Relaxed point defects in Sr3GaP3 (Cmce)

Each is one defect in a periodic cell, named by the atoms that it adds and removes. Nearby atoms may have rearranged, and its site needn't be the most stable one. Unless it was free, the lattice is the bulk crystal's, which may come from another functional.

One P vacancy (Ga8P23Sr24, charge +3), loosely relaxed in r2SCAN+rVV10:
55
Lattice="9.3665 -3.1908 0 0 -12.7634 0 0 -6.3817 -12.3857" pbc="T T T"
Ga 1.628 -12.795 -12.374
P 0.034 -17.826 -11.134
P 9.291 -14.765 -11.076
P 2.998 -14.111 -10.897
P 6.42 -10.855 -10.917
P 2.985 -7.686 -10.895
Sr 6.105 -13.84 -10.764
Sr 6.018 -7.821 -10.759
Sr 3.099 -17.218 -10.695
Sr 3.315 -10.807 -10.731
Sr 0.099 -14.805 -10.487
Sr 0.025 -8.437 -10.512
Sr 0.007 -11.63 -7.988
Sr 9.332 -8.455 -8.036
Sr 3.31 -13.953 -7.782
Sr 6.05 -10.764 -7.811
Sr 3.27 -7.586 -7.806
P 2.945 -17.245 -7.683
P 6.375 -14.091 -7.711
P 2.969 -10.857 -7.685
P 6.373 -7.564 -7.749
Sr 5.96 -17.155 -7.554
P 9.364 -11.47 -7.459
P 9.339 -17.825 -7.443
Ga 1.604 -15.951 -6.194
Ga 7.75 -12.773 -6.233
Ga 1.612 -9.575 -6.191
Ga 7.774 -6.383 -6.187
P 9.353 -7.722 -4.983
P 9.345 -14.053 -4.939
P 6.373 -11.462 -4.773
P 2.968 -14.697 -4.679
P 2.963 -8.296 -4.686
Sr 3.283 -11.566 -4.576
Sr 6.024 -8.349 -4.63
Sr 3.279 -5.199 -4.551
P 6.406 -5.121 -4.64
Sr 6.073 -14.716 -4.542
Sr 0.006 -13.86 -4.377
Sr 9.357 -10.727 -4.39
Sr 0.111 -4.181 -1.998
Sr 0.058 -10.757 -1.884
Sr 6.121 -11.574 -1.796
Sr 3.359 -14.728 -1.614
Sr 3.312 -8.401 -1.628
Sr 6.042 -5.115 -1.605
P 6.433 -14.615 -1.448
P 3.074 -11.473 -1.408
P 6.36 -8.314 -1.439
P 2.938 -5.093 -1.439
P 0.022 -1.277 -1.277
P 9.343 -10.947 -1.235
Ga 7.96 -9.386 -0.283
Ga 1.633 -12.798 -0.021
Ga 7.819 -3.184 -0.026

One P vacancy (Ga8P23Sr24, charge +1), loosely relaxed in r2SCAN+rVV10:
55
Lattice="9.3665 -3.1908 0 0 -12.7634 0 0 -6.3817 -12.3857" pbc="T T T"
Ga 7.619 -16.1 -12.218
P 0.045 -17.844 -11.135
P 9.347 -14.685 -11.093
P 2.982 -14.085 -10.902
P 6.412 -10.843 -10.927
P 3.013 -7.677 -10.906
Sr 3.209 -17.185 -10.753
Sr 6.088 -13.882 -10.79
Sr 3.277 -10.814 -10.764
Sr 6.064 -7.736 -10.794
Sr 0.064 -14.815 -10.54
Sr 0.029 -8.436 -10.528
Sr 0.017 -11.625 -8.03
Sr 9.359 -8.433 -8.043
Sr 3.327 -13.961 -7.822
Sr 6.064 -10.759 -7.821
Sr 3.299 -7.593 -7.821
P 2.968 -17.242 -7.699
Sr 6.018 -17.142 -7.681
P 6.391 -14.066 -7.712
P 2.985 -10.862 -7.681
P 6.39 -7.599 -7.74
P 9.352 -17.829 -7.466
P 0.014 -8.263 -7.46
Ga 1.618 -15.937 -6.205
Ga 7.77 -12.761 -6.226
Ga 1.621 -9.567 -6.194
Ga 7.771 -6.377 -6.195
P -0.001 -10.867 -4.94
P 0.003 -4.476 -4.939
P 6.4 -11.444 -4.766
P 2.994 -14.652 -4.725
P 2.982 -8.27 -4.712
P 6.39 -5.083 -4.701
Sr 6.088 -14.72 -4.567
Sr 3.31 -11.543 -4.575
Sr 6.057 -8.339 -4.56
Sr 3.273 -5.165 -4.544
Sr 0.009 -13.9 -4.343
Sr 0.007 -7.514 -4.35
Sr 0.058 -10.695 -1.86
Sr 9.302 -7.583 -1.805
Sr 6.129 -11.527 -1.742
Sr 3.306 -8.369 -1.619
Sr 6.033 -5.168 -1.632
Sr 3.327 -2.009 -1.636
P 6.434 -14.618 -1.481
P 2.954 -5.091 -1.469
P 3.05 -11.481 -1.446
P 6.364 -8.294 -1.446
P 9.337 -10.887 -1.253
P 0.027 -1.322 -1.269
Ga 7.812 -3.195 -0.052
Ga 1.638 -12.796 -0.029
Ga 1.576 -6.396 -0.011

One P vacancy (Ga8P23Sr24, charge -1), relaxed in r2SCAN+rVV10:
55
Lattice="9.3665 -3.1908 0 0 -12.7634 0 0 -6.3817 -12.3857" pbc="T T T"
Ga 1.522 -18.934 -12.179
Ga 7.815 -9.366 -12.154
P 0.026 -11.532 -11.121
P 6.447 -17.287 -10.911
P 2.971 -14.125 -10.929
Sr 3.432 -17.168 -10.828
Sr 6.066 -13.972 -10.777
P 6.34 -10.922 -10.846
Sr 3.301 -10.795 -10.767
P 2.934 -7.72 -10.837
Sr 5.908 -7.608 -10.811
Sr 0.016 -14.891 -10.587
Sr 9.345 -11.691 -10.599
Sr -0.001 -5.287 -8.099
Sr 9.36 -14.827 -8.034
Sr 6.063 -17.168 -7.824
Sr 3.309 -13.993 -7.837
Sr 6.028 -10.789 -7.838
Sr 3.315 -7.615 -7.831
P 2.948 -17.268 -7.728
P 6.391 -14.081 -7.68
P 2.957 -10.916 -7.673
P 6.421 -7.678 -7.723
P 0.005 -14.666 -7.491
P 0.014 -8.295 -7.491
Ga 1.611 -15.964 -6.213
Ga 7.75 -12.757 -6.213
Ga 1.622 -9.586 -6.204
Ga 7.763 -6.383 -6.215
P 0 -4.532 -4.976
P 9.359 -14.051 -4.918
P 2.954 -14.668 -4.716
P 6.408 -11.438 -4.748
P 2.994 -8.26 -4.745
P 6.406 -5.082 -4.719
Sr 6.042 -14.717 -4.553
Sr 3.319 -11.544 -4.559
Sr 6.085 -8.35 -4.569
Sr 3.321 -5.153 -4.554
Sr 9.362 -17.085 -4.32
Sr 0.012 -7.552 -4.331
Sr 9.364 -14.005 -1.808
Sr 0.023 -4.25 -1.842
Sr 6.081 -11.573 -1.664
Sr 3.355 -8.388 -1.654
Sr 3.225 -14.627 -1.569
Sr 6.114 -5.022 -1.56
P 6.303 -14.615 -1.518
P 3.063 -11.428 -1.529
P 6.449 -8.227 -1.488
P 2.976 -5.079 -1.487
P 0.011 -7.756 -1.254
P 9.35 -4.409 -1.185
Ga 7.769 -9.587 -0.035
Ga 1.636 -6.416 -0.038

One Sr vacancy (Ga8P24Sr23, charge -2), relaxed in r2SCAN+rVV10:
55
Lattice="9.3665 -3.1908 0 0 -12.7634 0 0 -6.3817 -12.3857" pbc="T T T"
Ga 7.776 -15.966 -12.345
Ga 1.599 -12.775 -12.35
P 0.006 -17.881 -11.173
P 0.008 -11.418 -11.12
P 6.405 -17.275 -10.893
P 2.956 -14.088 -10.884
P 6.376 -10.876 -10.936
P 2.99 -7.695 -10.945
Sr 3.279 -17.211 -10.733
Sr 6.061 -13.97 -10.747
Sr 3.303 -10.779 -10.74
Sr 6.087 -7.624 -10.723
Sr 9.362 -11.472 -10.451
Sr 0.006 -14.945 -10.448
Sr 0.026 -11.594 -8.043
Sr 6.087 -17.179 -7.775
Sr 3.324 -14 -7.767
Sr 6.186 -10.656 -7.814
Sr 3.118 -7.464 -7.822
P 3.069 -17.179 -7.699
P 6.401 -14.049 -7.682
P 3.025 -10.875 -7.656
P 6.202 -7.602 -7.676
P 9.346 -17.755 -7.441
P 0.023 -8.318 -7.42
Ga 1.513 -16.076 -6.362
Ga 7.822 -6.525 -6.364
Ga 7.77 -12.774 -6.191
Ga 1.623 -9.597 -6.172
P 0 -10.919 -4.92
P 9.357 -7.66 -4.917
P 2.972 -14.684 -4.727
P 6.411 -11.446 -4.706
P 2.953 -8.264 -4.674
P 6.412 -5.116 -4.705
Sr 6.074 -14.775 -4.587
Sr 3.324 -11.586 -4.574
Sr 6.036 -8.285 -4.59
Sr 3.316 -5.107 -4.603
Sr 9.365 -17.177 -4.397
Sr 0 -7.462 -4.412
Sr 0.007 -10.701 -1.877
Sr 0 -4.337 -1.846
Sr 6.073 -11.532 -1.623
Sr 3.302 -8.353 -1.614
Sr 6.068 -5.163 -1.644
Sr 3.307 -1.988 -1.647
P 6.386 -14.637 -1.504
P 2.995 -11.46 -1.494
P 6.395 -8.272 -1.458
P 2.979 -5.092 -1.469
P 9.365 -10.864 -1.256
P 9.36 -4.509 -1.293
Ga 1.602 -12.769 -0.041
Ga 7.764 -3.176 -0.042

One Ga vacancy (Ga7P24Sr24, charge -3), loosely relaxed in r2SCAN+rVV10:
55
Lattice="9.3665 -3.1908 0 0 -12.7634 0 0 -6.3817 -12.3857" pbc="T T T"
Ga 7.796 -9.57 -12.383
P 0.025 -11.436 -11.138
P 9.216 -20.964 -11.01
Sr 3.049 -17.533 -10.997
P 6.368 -17.218 -10.911
P 2.969 -14.116 -10.916
P 6.451 -10.938 -10.898
Sr 6.061 -13.989 -10.784
Sr 3.385 -10.788 -10.769
Sr 6.12 -20.373 -10.735
Sr 0.211 -8.235 -10.713
P 3.165 -7.827 -10.722
Sr 9.357 -18.033 -10.55
Sr 9.356 -14.776 -8.084
Sr 9.33 -8.453 -8.036
Sr 5.987 -17.171 -7.864
Sr 6.07 -10.803 -7.857
Sr 3.276 -14.022 -7.85
Sr 3.319 -7.614 -7.803
P 2.918 -17.259 -7.694
P 6.36 -14.084 -7.657
P 2.97 -10.938 -7.647
P 6.37 -7.696 -7.618
P 9.338 -17.819 -7.451
P 0.006 -8.322 -7.505
Ga 1.586 -15.949 -6.192
Ga 7.752 -12.774 -6.198
Ga 1.614 -9.583 -6.193
Ga 7.727 -6.366 -6.195
P 9.356 -14.029 -4.889
P 9.337 -7.69 -4.928
P 6.34 -5.047 -4.756
P 2.935 -14.649 -4.692
P 6.408 -11.442 -4.749
P 2.97 -8.225 -4.737
Sr 3.335 -11.544 -4.583
Sr 6.055 -8.351 -4.553
Sr 6.015 -14.708 -4.495
Sr 3.277 -5.126 -4.534
Sr 9.321 -17.071 -4.348
Sr 0.004 -7.557 -4.313
Sr 0.016 -4.289 -1.833
P 3.177 -11.325 -1.661
Sr 0.203 -10.927 -1.679
Sr 6.124 -11.564 -1.63
Sr 3.363 -8.365 -1.624
Sr 6.082 -5.104 -1.631
P 6.38 -14.645 -1.462
P 6.44 -8.242 -1.499
P 2.976 -5.048 -1.47
Sr 3.075 -14.383 -1.389
P 9.205 -4.555 -1.379
P 0.012 -7.718 -1.251
Ga 7.781 -9.566 -0.003
Ga 1.634 -6.387 0.001

One interstitial Ga atom (Ga9P24Sr24, charge +3), relaxed in r2SCAN+rVV10:
57
Lattice="9.3665 -3.1908 0 0 -12.7634 0 0 -6.3817 -12.3857" pbc="T T T"
Ga 7.933 -19.147 -12.365
Ga 1.634 -12.838 -12.37
Ga 7.744 -9.54 -12.35
P 9.291 -20.8 -11.173
P 0.015 -11.538 -11.143
P 6.62 -17.577 -11.048
P 6.339 -10.832 -10.951
P 3.08 -14.086 -10.928
P 2.81 -7.617 -10.87
Sr 3.381 -17.206 -10.773
Sr 6.108 -13.917 -10.784
Sr 3.234 -10.81 -10.744
Sr 5.824 -7.768 -10.551
Sr 9.306 -11.698 -10.518
Sr 0.273 -14.691 -10.212
Sr 0.001 -11.63 -8.032
Sr 9.34 -8.408 -8.022
Sr 6.062 -17.207 -7.764
Sr 3.362 -13.98 -7.786
Sr 6.023 -10.759 -7.821
Sr 3.224 -7.552 -7.755
P 2.96 -17.207 -7.721
P 6.392 -14.077 -7.748
P 2.958 -10.854 -7.714
P 6.357 -7.652 -7.613
P -0.001 -8.237 -7.471
P 9.358 -17.806 -7.323
Ga 7.75 -12.75 -6.285
Ga 1.635 -15.956 -6.169
Ga 1.59 -9.581 -6.216
Ga 7.755 -6.391 -6.122
P 9.322 -14.129 -5.074
P 0.013 -4.506 -4.922
P 6.379 -11.473 -4.8
P 3.01 -14.688 -4.658
Sr 3.304 -11.585 -4.661
P 2.927 -8.325 -4.68
P 6.377 -5.074 -4.653
Sr 6.087 -14.708 -4.612
Sr 6.012 -8.358 -4.601
Sr 3.29 -5.193 -4.567
Sr 0.01 -13.935 -4.353
Sr 9.335 -10.709 -4.374
Sr 0.205 -10.851 -2.19
Sr 5.927 -11.349 -1.859
Sr 0.014 -4.252 -1.865
Sr 3.311 -8.379 -1.652
Sr 3.329 -14.691 -1.606
Sr 6.039 -5.228 -1.618
P 2.994 -11.48 -1.475
P 6.43 -8.287 -1.47
P 2.911 -5.142 -1.494
P 6.576 -14.308 -1.312
P 9.307 -11.122 -1.206
P 9.312 -4.424 -1.249
Ga 1.558 -12.705 -0.024
Ga 7.801 -9.597 -0.04

One interstitial Ga atom (Ga9P24Sr24, charge +1), relaxed in r2SCAN+rVV10:
57
Lattice="9.3665 -3.1908 0 0 -12.7634 0 0 -6.3817 -12.3857" pbc="T T T"
Ga 7.805 -15.948 -12.373
Ga 7.807 -9.577 -12.375
P 0.113 -17.81 -11.095
P 0.039 -11.453 -11.109
Sr 3.546 -16.939 -11.004
P 3.117 -7.573 -10.991
P 6.501 -17.268 -10.886
P 3.037 -13.972 -10.925
P 6.42 -10.837 -10.887
Sr 3.331 -10.773 -10.753
Sr 6.156 -20.336 -10.709
Sr 6.124 -13.939 -10.742
Sr 0.1 -14.803 -10.504
Sr 9.335 -11.666 -10.5
Ga 1.733 -6.28 -9.496
Sr 9.312 -14.823 -8.024
P 2.929 -17.259 -7.883
Sr 6.032 -17.174 -7.836
Sr 3.296 -13.956 -7.845
Sr 6.058 -10.841 -7.79
Sr 9.119 -8.43 -7.843
P 6.337 -14.094 -7.66
P 2.93 -10.863 -7.682
Sr 3.392 -7.758 -7.645
P 6.318 -7.659 -7.602
P 9.31 -17.843 -7.436
P 9.246 -11.491 -7.412
Ga 1.563 -15.969 -6.264
Ga 7.699 -12.805 -6.151
Ga 1.519 -9.591 -6.175
Ga 7.689 -6.341 -6.126
P 9.336 -14.111 -4.918
P 9.344 -7.654 -4.899
P 2.977 -14.711 -4.79
P 6.347 -11.494 -4.666
P 2.924 -8.292 -4.686
P 6.341 -5.082 -4.667
Sr 6.054 -14.773 -4.56
Sr 3.288 -11.561 -4.608
Sr 3.256 -5.168 -4.575
Sr 6.032 -8.381 -4.514
Sr 9.36 -17.1 -4.34
Sr 9.316 -10.704 -4.348
Sr 0.028 -10.668 -1.885
Sr 0.003 -4.309 -1.835
Sr 3.346 -14.738 -1.697
Sr 3.304 -8.28 -1.671
Sr 6.111 -11.544 -1.621
Sr 6.052 -5.151 -1.601
P 3.015 -11.413 -1.549
P 2.988 -5.023 -1.489
P 6.455 -14.634 -1.436
P 6.406 -8.265 -1.443
P 0.042 -7.658 -1.261
P 0.052 -1.284 -1.245
Ga 1.676 -12.71 -0.104
Ga 1.635 -6.338 -0.012

Sr in place of one Ga atom (Ga7P24Sr25, charge -1), relaxed in r2SCAN+rVV10:
56
Lattice="9.3665 -3.1908 0 0 -12.7634 0 0 -6.3817 -12.3857" pbc="T T T"
Ga 1.626 -12.766 -12.384
Ga 7.731 -9.578 -12.382
P 0.013 -11.516 -11.096
P 9.086 -20.858 -11.048
P 6.385 -17.212 -10.882
P 2.981 -14.062 -10.894
P 6.407 -10.922 -10.889
Sr 3.382 -17.076 -10.765
Sr 6.061 -13.97 -10.778
Sr 6.067 -20.35 -10.719
Sr 3.349 -10.849 -10.716
P 3.135 -7.926 -10.703
Sr 9.356 -17.972 -10.528
Sr 9.344 -11.725 -10.517
Sr 9.352 -8.428 -8.069
Sr 0.003 -11.644 -8.012
Sr 6.056 -17.169 -7.806
Sr 3.312 -13.993 -7.804
Sr 6.05 -10.764 -7.823
Sr 3.317 -7.602 -7.791
P 2.966 -17.238 -7.702
P 6.392 -14.058 -7.691
P 2.96 -10.93 -7.635
P 6.38 -7.687 -7.623
P 0.006 -8.28 -7.463
P 9.364 -17.842 -7.439
Ga 1.612 -15.955 -6.194
Ga 7.752 -12.754 -6.21
Ga 1.616 -9.58 -6.19
Ga 7.748 -6.386 -6.18
P 9.347 -14.063 -4.934
P 0.005 -4.495 -4.939
P 2.983 -14.674 -4.694
P 6.414 -11.462 -4.725
P 2.958 -8.229 -4.742
P 6.369 -5.069 -4.739
Sr 6.076 -14.734 -4.574
Sr 3.336 -11.555 -4.592
Sr 6.044 -8.367 -4.566
Sr 3.309 -5.161 -4.589
Sr 0 -7.503 -4.378
Sr 9.354 -17.102 -4.32
Sr 9.322 -13.811 -1.872
Sr 0.005 -4.358 -1.855
P 3.144 -11.221 -1.682
Sr 3.338 -8.303 -1.67
Sr 6.064 -11.52 -1.638
Sr 6.082 -5.193 -1.646
Sr 3.407 -2.083 -1.62
P 6.391 -14.642 -1.506
P 6.412 -8.261 -1.489
P 2.989 -5.099 -1.493
P 9.082 -4.662 -1.352
P 9.362 -10.826 -1.283
Sr 1.628 -12.769 -0.009
Ga 7.748 -9.561 -0.002

Ga in place of one P atom (Ga9P23Sr24, charge -2), loosely relaxed in r2SCAN+rVV10:
56
Lattice="9.3665 -3.1908 0 0 -12.7634 0 0 -6.3817 -12.3857" pbc="T T T"
Ga 1.589 -19.111 -12.358
Ga 7.803 -9.537 -12.353
P 0.009 -11.47 -11.132
Ga 0.01 -17.762 -11.02
P 6.342 -17.218 -10.913
P 2.976 -14.062 -10.904
P 6.351 -10.965 -10.938
P 3.071 -7.756 -10.946
Sr 6.159 -20.367 -10.788
Sr 3.2 -17.205 -10.765
Sr 6.043 -13.981 -10.784
Sr 3.336 -10.798 -10.789
Sr 0.016 -8.387 -10.568
Sr 9.353 -17.939 -10.503
Sr 0.006 -11.592 -8.044
Sr 0 -5.236 -7.971
Sr 6.078 -10.79 -7.879
Sr 3.291 -7.602 -7.885
Sr 6.052 -17.175 -7.839
Sr 3.305 -13.98 -7.826
P 6.387 -14.067 -7.681
P 2.98 -10.878 -7.68
P 2.995 -17.249 -7.639
P 6.361 -7.675 -7.639
P 0.005 -8.286 -7.456
P 9.362 -17.793 -7.405
Ga 1.617 -15.941 -6.179
Ga 7.751 -12.761 -6.192
Ga 1.623 -9.574 -6.188
Ga 7.742 -6.365 -6.179
P 0.001 -10.862 -4.915
P 9.363 -7.683 -4.924
P 2.979 -14.653 -4.719
P 6.396 -11.448 -4.732
P 2.98 -8.266 -4.719
P 6.391 -5.074 -4.706
Sr 6.053 -14.742 -4.566
Sr 3.311 -11.564 -4.57
Sr 6.051 -8.357 -4.565
Sr 3.32 -5.172 -4.562
Sr 0 -13.891 -4.316
Sr 0.001 -7.528 -4.339
Sr 0.002 -10.726 -1.79
Sr 0.004 -4.326 -1.845
P 6.349 -14.703 -1.562
Sr 6.068 -11.604 -1.616
P 3.044 -11.49 -1.562
Sr 3.317 -8.404 -1.613
Sr 6.093 -5.139 -1.606
Sr 3.299 -1.957 -1.613
P 6.397 -8.27 -1.502
P 2.988 -5.098 -1.499
P 9.365 -10.831 -1.297
P 0.009 -1.339 -1.299
Ga 7.747 -9.576 -0.015
Ga 1.619 -6.389 -0.016

Ga in place of one Sr atom (Ga9P24Sr23, charge +1), relaxed in r2SCAN+rVV10:
56
Lattice="9.3665 -3.1908 0 0 -12.7634 0 0 -6.3817 -12.3857" pbc="T T T"
Ga 7.755 -9.596 -12.367
Ga 1.746 -18.987 -12.028
Ga 4.101 -16.4 -11.751
P 0.054 -11.64 -11.065
P 9.258 -21.082 -11.037
P 6.194 -17.183 -10.958
P 3.093 -14.339 -10.993
P 6.367 -10.919 -10.926
P 2.961 -7.847 -10.867
Sr 3.293 -10.837 -10.756
Sr 5.991 -7.614 -10.769
Sr 6.148 -13.922 -10.697
Sr 0.111 -14.947 -10.508
Sr 0.013 -8.471 -10.539
Sr 9.335 -14.866 -7.97
Sr 9.359 -8.437 -7.997
Sr 5.898 -17.181 -7.837
Sr 3.292 -14.094 -7.792
Sr 6.042 -10.768 -7.82
Sr 3.274 -7.54 -7.848
P 6.37 -14.079 -7.656
P 2.957 -10.961 -7.677
P 6.359 -7.65 -7.697
P 2.898 -17.249 -7.584
P 9.344 -11.485 -7.463
P 9.347 -17.848 -7.441
Ga 7.738 -12.773 -6.185
Ga 1.601 -9.596 -6.244
Ga 7.707 -6.35 -6.21
Ga 1.559 -15.96 -6.121
P 0.008 -10.853 -4.894
P 9.279 -7.667 -4.883
P 2.987 -8.291 -4.794
P 6.374 -11.462 -4.725
P 6.362 -5.081 -4.691
Sr 6.014 -14.755 -4.557
P 2.928 -14.624 -4.632
Sr 3.302 -11.539 -4.581
Sr 6.092 -8.353 -4.597
Sr 3.302 -5.156 -4.594
Sr 9.364 -10.718 -4.379
Sr 9.314 -17.082 -4.32
Sr 3.265 -8.229 -1.859
Sr 0.02 -10.802 -1.784
Sr 9.329 -7.463 -1.833
Sr 6.152 -11.599 -1.716
Sr 6.017 -5.124 -1.624
P 6.373 -14.663 -1.469
P 2.925 -5.122 -1.479
Sr 3.218 -1.962 -1.53
P 6.337 -8.286 -1.42
P 3.099 -11.249 -1.152
P 9.311 -10.946 -1.247
P 0.108 -1.203 -1.222
Ga 1.595 -6.475 -0.064
Ga 7.747 -9.589 0

Ga in place of one Sr atom (Ga9P24Sr23, charge -1), relaxed in r2SCAN+rVV10:
56
Lattice="9.3665 -3.1908 0 0 -12.7634 0 0 -6.3817 -12.3857" pbc="T T T"
Ga 2.287 -18.469 -11.583
P 9.337 -21.125 -11.078
Ga 3.803 -16.642 -11.069
P 0.086 -11.59 -11.123
P 6.233 -17.167 -10.963
P 3.131 -14.222 -10.961
P 6.389 -10.903 -10.926
P 3.017 -7.833 -10.858
Sr 6.05 -20.387 -10.801
Sr 6.169 -13.951 -10.781
Sr 3.332 -10.839 -10.809
Sr 0.087 -8.37 -10.706
Sr 0.155 -14.97 -10.555
Sr 9.351 -14.846 -8.05
Sr 9.365 -8.489 -8.04
Sr 5.922 -17.196 -7.874
Sr 6.057 -10.82 -7.861
Sr 3.295 -14.079 -7.819
Sr 3.296 -7.597 -7.84
P 6.371 -14.108 -7.682
P 2.971 -10.965 -7.693
P 6.37 -7.705 -7.723
P 2.903 -17.295 -7.617
P 9.352 -17.867 -7.491
P 0 -8.348 -7.513
Ga 7.712 -6.387 -6.262
Ga 1.57 -15.994 -6.17
Ga 7.749 -12.803 -6.209
Ga 1.616 -9.623 -6.235
P 9.287 -7.725 -4.952
P 0.001 -10.884 -4.918
P 6.392 -11.485 -4.75
P 2.99 -8.312 -4.76
P 6.331 -5.09 -4.794
P 2.919 -14.667 -4.68
Sr 3.304 -11.588 -4.572
Sr 6.093 -8.385 -4.62
Sr 3.287 -5.19 -4.58
Sr 6.007 -14.75 -4.535
Sr 9.289 -17.123 -4.387
Sr 0.011 -7.595 -4.337
Sr 0.005 -4.325 -1.897
Sr 0.122 -10.951 -1.768
Sr 6.115 -11.589 -1.677
Sr 3.388 -8.389 -1.715
Sr 6.074 -5.154 -1.689
P 6.369 -14.657 -1.467
Sr 3.065 -14.526 -1.514
P 3.097 -11.396 -1.463
P 6.455 -8.293 -1.521
P 2.962 -5.139 -1.506
P 9.192 -4.609 -1.402
P 9.356 -11.022 -1.226
Ga 1.625 -6.477 -0.098
Ga 7.774 -3.251 -0.051
Ga 7.793 -9.6 -0.033
